Relaxed structures: Fm-3m Mg2Si(111) on C2/m NiPS3(001)

7 cells of Mg2Si(111) on 2 of NiPS3(001), with [12-3] along [110]; the film is strained by −1.9% and −2.0% in the plane and +1.1% along its normal. The learned potential PET-MAD placed the film on the substrate, for up to three pairs of terminations. DFT then relaxed up to 6 Å on each side of the interface, with the rest of the substrate held and the rest of the film rigid, and the same atoms of each slab alone.

The interface (98 Mg, 32 Ni, 32 P, 96 S and 49 Si atoms), relaxed in r2SCAN+rVV10:
307
Lattice="5.8008 10.0412 0 -5.8008 10.0412 0 0 0 64" pbc="T T F"
S -0.463 2.51 7.758
S -0.392 5.814 7.766
S -3.363 7.531 7.758
S 2.437 7.531 7.758
S -0.392 9.248 7.766
S -3.292 10.835 7.766
S 2.509 10.835 7.766
S -0.463 12.552 7.758
S -3.292 14.268 7.766
S 2.509 14.268 7.766
S -0.392 15.855 7.766
S -0.392 19.289 7.766
P -1.381 7.531 8.209
P -4.281 12.552 8.209
P 1.52 12.552 8.209
P -1.381 17.572 8.209
Ni -1.388 4.181 9.288
Ni 1.512 5.86 9.288
Ni -4.288 9.202 9.288
Ni 1.512 9.202 9.288
Ni -1.388 10.88 9.288
Ni 4.413 10.88 9.288
Ni -1.388 14.223 9.288
Ni 1.512 15.901 9.288
P -1.395 7.531 10.368
P -4.296 12.552 10.368
P 1.505 12.552 10.368
P -1.395 17.572 10.368
S 0.516 4.227 10.81
S -2.385 5.814 10.81
S 0.587 7.531 10.818
S -2.385 9.248 10.81
S 3.416 9.248 10.81
S -5.285 10.835 10.81
S 0.516 10.835 10.81
S -2.313 12.552 10.818
S 3.488 12.552 10.818
S 0.516 14.268 10.81
S -2.385 15.855 10.81
S 0.587 17.572 10.818
S 1.45 2.51 14.088
S -1.379 4.227 14.096
S 1.521 5.814 14.096
S -1.45 7.531 14.088
S 4.35 7.531 14.088
S -4.279 9.248 14.096
S 1.521 9.248 14.096
S -1.379 10.835 14.096
S 4.422 10.835 14.096
S 1.45 12.552 14.088
S -1.379 14.268 14.096
S 1.521 15.855 14.096
P 0.532 7.531 14.538
P -2.368 12.552 14.538
P 3.433 12.552 14.538
P 0.532 17.572 14.538
Ni 0.525 4.181 15.618
Ni -2.376 5.86 15.618
Ni -2.376 9.202 15.618
Ni 3.425 9.202 15.618
Ni -5.276 10.88 15.618
Ni 0.525 10.88 15.618
Ni 0.525 14.223 15.618
Ni -2.376 15.901 15.618
P 0.517 7.531 16.697
P -2.383 12.552 16.697
P 3.418 12.552 16.697
P 0.518 17.572 16.697
S -0.4 2.51 17.148
S 2.429 4.227 17.14
S -0.472 5.814 17.14
S -3.301 7.531 17.148
S 2.5 7.531 17.148
S -0.472 9.248 17.14
S 5.329 9.248 17.14
S -3.372 10.835 17.14
S 2.429 10.835 17.14
S -0.4 12.552 17.148
S 2.429 14.268 17.14
S -0.472 15.855 17.14
S 0.534 4.227 20.425
S -2.367 5.814 20.425
S 0.462 7.531 20.418
S -2.367 9.248 20.425
S 3.434 9.248 20.425
S -5.267 10.835 20.425
S 0.534 10.835 20.425
S -2.438 12.552 20.418
S 3.363 12.552 20.418
S 0.534 14.268 20.425
S -2.367 15.856 20.425
S 0.462 17.572 20.418
P -0.455 2.51 20.868
P -3.356 7.531 20.868
P 2.445 7.531 20.868
P -0.455 12.552 20.868
Ni -0.463 5.86 21.947
Ni -0.463 9.202 21.947
Ni -3.363 10.88 21.947
Ni 2.438 10.88 21.947
Ni -3.363 14.223 21.947
Ni 2.438 14.223 21.947
Ni -0.463 15.901 21.947
Ni -0.463 19.243 21.947
P -0.47 2.51 23.027
P -3.37 7.531 23.027
P 2.43 7.531 23.027
P -0.47 12.552 23.027
S -1.459 4.227 23.469
S 1.441 5.814 23.469
S -1.388 7.531 23.477
S -4.359 9.248 23.469
S 1.441 9.248 23.469
S -1.459 10.835 23.469
S 4.342 10.835 23.469
S -4.288 12.552 23.477
S 1.513 12.552 23.477
S -1.459 14.268 23.469
S 1.441 15.855 23.469
S -1.388 17.572 23.477
S -0.518 2.518 26.62
S -3.341 10.825 26.663
S -3.35 14.282 26.667
S -0.438 15.846 26.74
S -0.465 19.267 26.736
S -0.448 5.841 26.83
S -3.405 7.53 26.774
S 2.369 7.539 26.794
S 2.427 10.817 26.77
S -0.514 12.531 26.757
S 2.447 14.275 26.751
S -0.416 9.245 26.88
P -4.336 12.555 27.051
P 1.467 12.543 27.202
P -1.445 17.555 27.197
P -1.442 7.541 27.31
Ni -1.455 4.135 28.184
Ni 1.479 5.857 28.242
Ni -4.336 9.222 28.182
Ni -1.488 10.88 28.233
Ni 4.353 10.907 28.156
Ni -1.465 14.221 28.182
Ni 1.453 15.889 28.236
Ni 1.477 9.167 28.351
P 1.428 2.499 29.219
P 1.492 12.586 29.39
P -1.419 17.514 29.382
P -1.519 7.547 29.509
S 0.447 0.78 29.668
S 0.41 4.171 29.748
S 3.507 12.533 29.735
S -2.406 12.575 29.748
S -2.504 9.339 29.793
S 0.458 14.293 29.809
S -2.468 15.783 29.76
S 0.563 17.564 29.804
S -2.499 5.793 29.868
S 0.464 7.52 29.938
S 3.412 9.184 29.887
S 0.513 10.895 29.918
Mg -2.395 14.485 32.344
Mg 1.759 15.877 32.286
Mg -0.774 3.001 32.353
Mg -3.186 10.1 32.373
Mg 0.143 7.291 32.499
Mg 4.163 8.777 32.46
Mg 0.864 11.506 32.475
Si -0.749 16.395 33.342
Si 0.083 0.609 33.35
Si 0.921 4.888 33.39
Si -2.395 7.735 33.379
Si -1.601 12.068 33.389
Si 2.532 13.492 33.352
Si 1.726 9.198 33.493
Mg -1.596 5.35 34.29
Mg 2.574 6.798 34.334
Mg -0.781 9.675 34.347
Mg 3.389 11.134 34.321
Mg -4.076 12.549 34.288
Mg 0.055 14.002 34.274
Mg 0.91 18.286 34.269
Mg 0.082 0.591 36.103
Mg 0.909 4.89 36.118
Mg -2.41 7.747 36.118
Mg -1.584 12.072 36.117
Mg 2.547 13.503 36.107
Mg -0.742 16.377 36.103
Mg 1.737 9.198 36.161
Si -1.581 5.366 37.098
Si 2.571 6.802 37.116
Si -0.76 9.675 37.118
Si 3.398 11.119 37.11
Si -4.067 12.544 37.105
Si 0.074 13.984 37.095
Si 0.909 18.285 37.092
Mg -0.752 2.985 38.023
Mg 0.076 7.288 38.023
Mg 4.22 8.723 38.023
Mg -3.238 10.157 38.023
Mg 0.905 11.592 38.023
Mg -2.41 14.461 38.023
Mg 1.734 15.895 38.023
Mg -1.58 5.376 39.849
Mg 2.563 6.811 39.849
Mg -0.752 9.68 39.849
Mg 3.392 11.114 39.849
Mg -4.066 12.549 39.849
Mg 0.077 13.983 39.849
Mg 0.906 18.286 39.849
Si -0.751 2.985 40.782
Si 0.077 7.289 40.782
Si 4.221 8.723 40.782
Si -3.237 10.158 40.782
Si 0.906 11.592 40.782
Si -2.409 14.461 40.782
Si 1.735 15.895 40.782
Mg 0.076 0.594 41.712
Mg 0.905 4.898 41.712
Mg -2.41 7.766 41.712
Mg 1.734 9.201 41.712
Mg -1.581 12.07 41.712
Mg 2.562 13.504 41.712
Mg -0.752 16.373 41.712
Mg -0.752 2.986 43.539
Mg 0.077 7.289 43.539
Mg 4.221 8.723 43.539
Mg -3.238 10.158 43.539
Mg 0.906 11.592 43.539
Mg -2.409 14.461 43.539
Mg 1.735 15.896 43.539
Si 0.077 0.595 44.471
Si 0.906 4.898 44.471
Si -2.409 7.767 44.471
Si 1.735 9.201 44.471
Si -1.58 12.07 44.471
Si 2.563 13.505 44.471
Si -0.751 16.373 44.471
Mg -1.581 5.376 45.402
Mg 2.562 6.81 45.402
Mg -0.752 9.679 45.402
Mg 3.391 11.114 45.402
Mg -4.067 12.548 45.402
Mg 0.076 13.982 45.402
Mg 0.905 18.286 45.402
Mg 0.077 0.595 47.228
Mg 0.906 4.898 47.228
Mg -2.409 7.767 47.228
Mg 1.735 9.202 47.228
Mg -1.58 12.07 47.228
Mg 2.563 13.505 47.228
Mg -0.752 16.374 47.228
Si -1.58 5.376 48.161
Si 2.563 6.811 48.161
Si -0.751 9.679 48.161
Si 3.392 11.114 48.161
Si -4.066 12.548 48.161
Si 0.077 13.983 48.161
Si 0.906 18.286 48.161
Mg -0.752 2.985 49.092
Mg 0.076 7.288 49.092
Mg 4.22 8.723 49.092
Mg -3.238 10.157 49.092
Mg 0.905 11.592 49.092
Mg -2.41 14.461 49.092
Mg 1.734 15.895 49.092
Mg -1.58 5.376 50.918
Mg 2.563 6.811 50.918
Mg -0.752 9.68 50.918
Mg 3.392 11.114 50.918
Mg -4.066 12.549 50.918
Mg 0.077 13.983 50.918
Mg 0.906 18.286 50.918
Si -0.752 2.986 51.832
Si 0.077 7.289 51.832
Si 4.221 8.724 51.832
Si -3.237 10.158 51.832
Si 0.906 11.592 51.832
Si -2.409 14.461 51.832
Si 1.735 15.896 51.832
Mg 0.077 0.594 52.778
Mg 0.906 4.898 52.778
Mg -2.409 7.767 52.778
Mg 1.735 9.201 52.778
Mg -1.58 12.07 52.778
Mg 2.563 13.504 52.778
Mg -0.751 16.373 52.778
Mg -0.749 2.985 54.559
Mg 0.079 7.288 54.559
Mg 4.223 8.722 54.559
Mg -3.236 10.157 54.559
Mg 0.908 11.591 54.559
Mg -2.407 14.46 54.559
Mg 1.737 15.895 54.559
Si 0.079 0.595 55.559
Si 0.908 4.898 55.559
Si -2.407 7.767 55.559
Si 1.737 9.201 55.559
Si -1.578 12.07 55.559
Si 2.565 13.505 55.559
Si -0.75 16.374 55.559
Mg -1.578 5.376 56.296
Mg 2.565 6.811 56.296
Mg -0.75 9.68 56.296
Mg 3.394 11.114 56.296
Mg -4.064 12.549 56.296
Mg 0.079 13.983 56.296
Mg 0.908 18.287 56.296

The strained slab of Fm-3m Mg2Si(111) alone (98 Mg and 49 Si atoms), relaxed in r2SCAN+rVV10:
147
Lattice="5.8008 10.0412 0 -5.8008 10.0412 0 0 0 38.4" pbc="T T F"
Mg -0.75 2.975 7.374
Mg 0.078 7.279 7.374
Mg 4.222 8.713 7.374
Mg -3.236 10.148 7.374
Mg 0.907 11.582 7.374
Mg -2.408 14.451 7.375
Mg 1.736 15.886 7.375
Si 0.079 0.585 8.1
Si 0.908 4.888 8.1
Si -2.407 7.757 8.1
Si 1.736 9.191 8.1
Si -1.579 12.06 8.1
Si 2.565 13.495 8.1
Si -0.75 16.364 8.1
Mg -1.578 5.366 9.09
Mg 2.565 6.801 9.089
Mg -0.749 9.669 9.089
Mg 3.394 11.104 9.089
Mg -4.064 12.538 9.09
Mg 0.079 13.973 9.09
Mg 0.908 18.276 9.09
Mg 0.079 0.585 10.891
Mg 0.907 4.889 10.891
Mg -2.408 7.758 10.891
Mg 1.736 9.192 10.891
Mg -1.579 12.061 10.891
Mg 2.565 13.495 10.891
Mg -0.75 16.364 10.891
Si -1.579 5.367 11.831
Si 2.565 6.801 11.831
Si -0.75 9.67 11.831
Si 3.394 11.104 11.831
Si -4.064 12.539 11.831
Si 0.079 13.973 11.831
Si 0.908 18.277 11.831
Mg -0.749 2.976 12.756
Mg 0.079 7.279 12.756
Mg 4.223 8.714 12.756
Mg -3.235 10.148 12.756
Mg 0.908 11.583 12.756
Mg -2.407 14.452 12.756
Mg 1.737 15.886 12.756
Mg -1.577 5.367 14.582
Mg 2.566 6.802 14.582
Mg -0.749 9.671 14.582
Mg 3.395 11.105 14.582
Mg -4.063 12.54 14.582
Mg 0.08 13.974 14.582
Mg 0.909 18.277 14.582
Si -0.748 2.976 15.515
Si 0.08 7.28 15.515
Si 4.224 8.714 15.515
Si -3.235 10.149 15.515
Si 0.909 11.583 15.515
Si -2.406 14.452 15.515
Si 1.738 15.886 15.515
Mg 0.079 0.585 16.445
Mg 0.908 4.889 16.445
Mg -2.407 7.758 16.445
Mg 1.737 9.192 16.445
Mg -1.578 12.061 16.445
Mg 2.565 13.495 16.445
Mg -0.749 16.364 16.445
Mg -0.749 2.977 18.272
Mg 0.08 7.28 18.272
Mg 4.223 8.714 18.272
Mg -3.235 10.149 18.272
Mg 0.909 11.583 18.272
Mg -2.406 14.452 18.272
Mg 1.737 15.887 18.272
Si 0.08 0.586 19.204
Si 0.909 4.889 19.204
Si -2.406 7.758 19.204
Si 1.738 9.192 19.204
Si -1.577 12.061 19.204
Si 2.566 13.496 19.204
Si -0.748 16.364 19.204
Mg -1.578 5.367 20.135
Mg 2.565 6.801 20.135
Mg -0.749 9.67 20.135
Mg 3.394 11.105 20.135
Mg -4.064 12.539 20.135
Mg 0.079 13.973 20.135
Mg 0.908 18.277 20.135
Mg 0.08 0.586 21.961
Mg 0.909 4.889 21.961
Mg -2.406 7.758 21.961
Mg 1.737 9.193 21.961
Mg -1.577 12.062 21.961
Mg 2.566 13.496 21.961
Mg -0.749 16.365 21.961
Si -1.577 5.367 22.894
Si 2.566 6.801 22.894
Si -0.748 9.67 22.894
Si 3.395 11.105 22.894
Si -4.063 12.539 22.894
Si 0.08 13.974 22.894
Si 0.909 18.277 22.894
Mg -0.749 2.976 23.824
Mg 0.079 7.279 23.824
Mg 4.223 8.714 23.824
Mg -3.235 10.148 23.824
Mg 0.908 11.583 23.824
Mg -2.407 14.452 23.824
Mg 1.737 15.886 23.824
Mg -1.577 5.367 25.651
Mg 2.566 6.802 25.651
Mg -0.749 9.671 25.651
Mg 3.395 11.105 25.651
Mg -4.063 12.54 25.651
Mg 0.08 13.974 25.651
Mg 0.909 18.277 25.651
Si -0.749 2.977 26.565
Si 0.08 7.28 26.565
Si 4.223 8.715 26.565
Si -3.235 10.149 26.565
Si 0.909 11.584 26.565
Si -2.406 14.452 26.565
Si 1.738 15.887 26.565
Mg 0.08 0.585 27.511
Mg 0.909 4.889 27.511
Mg -2.406 7.758 27.511
Mg 1.738 9.192 27.511
Mg -1.577 12.061 27.511
Mg 2.566 13.495 27.511
Mg -0.748 16.364 27.511
Mg -0.747 2.976 29.292
Mg 0.082 7.279 29.292
Mg 4.226 8.713 29.292
Mg -3.233 10.148 29.292
Mg 0.911 11.582 29.292
Mg -2.404 14.451 29.292
Mg 1.74 15.886 29.292
Si 0.082 0.586 30.292
Si 0.911 4.889 30.292
Si -2.404 7.758 30.292
Si 1.739 9.193 30.292
Si -1.575 12.061 30.292
Si 2.568 13.496 30.292
Si -0.747 16.365 30.292
Mg -1.576 5.367 31.029
Mg 2.568 6.802 31.029
Mg -0.747 9.671 31.029
Mg 3.397 11.105 31.029
Mg -4.062 12.54 31.029
Mg 0.082 13.974 31.029
Mg 0.91 18.277 31.029
